Relaxed surfaces of IrGaZn (Fdd2)

Miller indices refer to the conventional cell with roughly a = 4.7 Å, b = 8.7 Å, c = 8.2 Å. A slab's termination, or an adsorbate's site, needn't be the most stable one. Unless it was free, the lattice is the bulk crystal's, which may come from another functional.

A (010) slab (8 Ga, 8 Ir and 8 Zn atoms), relaxed in r2SCAN:
24
Lattice="4.6973 0 0 -2.3188 4.0851 0 0 0 29.5628" pbc="T T F"
Zn 0.036 1.366 6.968
Ga 2.356 2.709 7.013
Ir 2.403 0.02 7.254
Ga 3.558 0.726 9.306
Ir 1.175 2.021 9.339
Zn -1.171 3.376 9.306
Ga 1.157 0.681 11.502
Ir 3.53 2.044 11.529
Zn 1.202 3.402 11.491
Zn 2.355 1.354 13.694
Ga 0.003 2.732 13.688
Ir 2.365 4.081 13.69
Zn 0.006 1.354 15.869
Ga 2.352 2.732 15.875
Ir 0.017 4.081 15.873
Ir 1.182 2.044 18.034
Ga 3.506 0.681 18.061
Zn -1.147 3.402 18.072
Ir 3.523 2.021 20.224
Ga 1.209 0.726 20.257
Zn 1.177 3.376 20.256
Ir 0.054 0.02 22.309
Ga 0.007 2.709 22.55
Zn 2.384 1.366 22.595

A (111) slab (8 Ga, 8 Ir and 8 Zn atoms), relaxed in r2SCAN with the first 10 atoms held:
24
Lattice="4.6973 0 0 -1.1892 4.8103 0 0 0 28.7957" pbc="T T F"
Zn 3.578 0.182 11.783
Ir 2.408 2.445 12.086
Ir 0.06 4.417 13.011
Ga 0.079 1.869 13.314
Ga 2.428 3.841 14.239
Zn 2.419 1.286 14.557
Zn 0.07 3.258 15.482
Ir 0.089 0.711 15.785
Ir 2.438 2.682 16.71
Ga 2.458 0.135 17.013
Zn 2.373 4.546 7.323
Zn 1.007 1.863 7.896
Ir 0.072 4.185 8.462
Ir 3.632 1.272 9.375
Ga 2.42 3.478 9.588
Ga 1.275 0.814 10.504
Zn 0.04 3.043 10.864
Ga 0.108 2.102 17.948
Zn 3.591 4.353 18.289
Zn 2.47 1.625 19.162
Ir 1.248 3.84 19.384
Ir 0.107 0.906 20.48
Ga -0.794 3.251 20.833
Ga 2.439 0.613 21.457

A (113) slab (10 Ga, 10 Ir and 10 Zn atoms), relaxed in r2SCAN with the first 12 atoms held:
30
Lattice="4.9551 0 0 -1.573 7.4375 0 0 0 23.976" pbc="T T F"
Ga 1.35 0.838 9.995
Ir 2.478 3.323 10.004
Zn 3.605 5.809 10.013
Ga 3.828 1.946 11.695
Ir 0 4.431 11.705
Zn 1.127 6.916 11.714
Zn 1.35 2.327 12.281
Ga 2.478 4.794 12.262
Ir -1.35 7.28 12.272
Ir 2.7 0.95 13.972
Zn 3.828 3.435 13.981
Ga 0 5.902 13.963
Zn 2.172 6.618 7.139
Ga 0.42 1.58 7.197
Ga 3.661 4.562 7.214
Ir 1.157 4.024 7.336
Zn 2.811 2.062 7.713
Ir -0.24 6.792 7.826
Zn -0.053 3.029 9.407
Ga 1.173 5.431 9.442
Ir 3.828 0.501 9.451
Zn 2.463 6.261 14.484
Ga 0.277 1.251 14.554
Ir 1.355 3.762 14.576
Ga 2.749 2.429 16.244
Ir -1.016 4.948 16.158
Ir 4.039 0.323 16.583
Ga 1.476 5.344 16.736
Zn 0.187 2.721 16.83
Zn -0.063 7.398 16.785

A (110) slab (10 Ga, 10 Ir and 10 Zn atoms), relaxed in r2SCAN:
30
Lattice="4.9551 0 0 0 8.1187 0 0 0 22.6293" pbc="T T F"
Ga 2.313 0.457 6.942
Zn 4.817 5.486 6.902
Ga 4.885 2.528 7.14
Zn 2.366 3.557 7.085
Ir 4.794 8.082 7.297
Ir 2.34 6.117 7.37
Zn 3.696 1.352 9.18
Ir 3.747 4.024 9.231
Ga 1.225 4.756 9.18
Ir 1.264 2.085 9.284
Ga 3.805 6.716 9.279
Zn 1.314 7.543 9.287
Ir 2.7 0.016 11.315
Ga 0.223 0.764 11.315
Ga 2.7 2.691 11.315
Zn 0.223 3.467 11.315
Zn 2.7 5.385 11.315
Ir 0.223 6.114 11.315
Ir 4.136 2.085 13.345
Zn 4.086 7.543 13.342
Zn 1.705 1.352 13.449
Ir 1.653 4.024 13.398
Ga 4.175 4.756 13.449
Ga 1.596 6.716 13.35
Ir 3.061 6.117 15.26
Ir 0.607 8.082 15.332
Ga 0.515 2.528 15.489
Zn 3.035 3.557 15.545
Ga 3.088 0.457 15.687
Zn 0.584 5.486 15.727
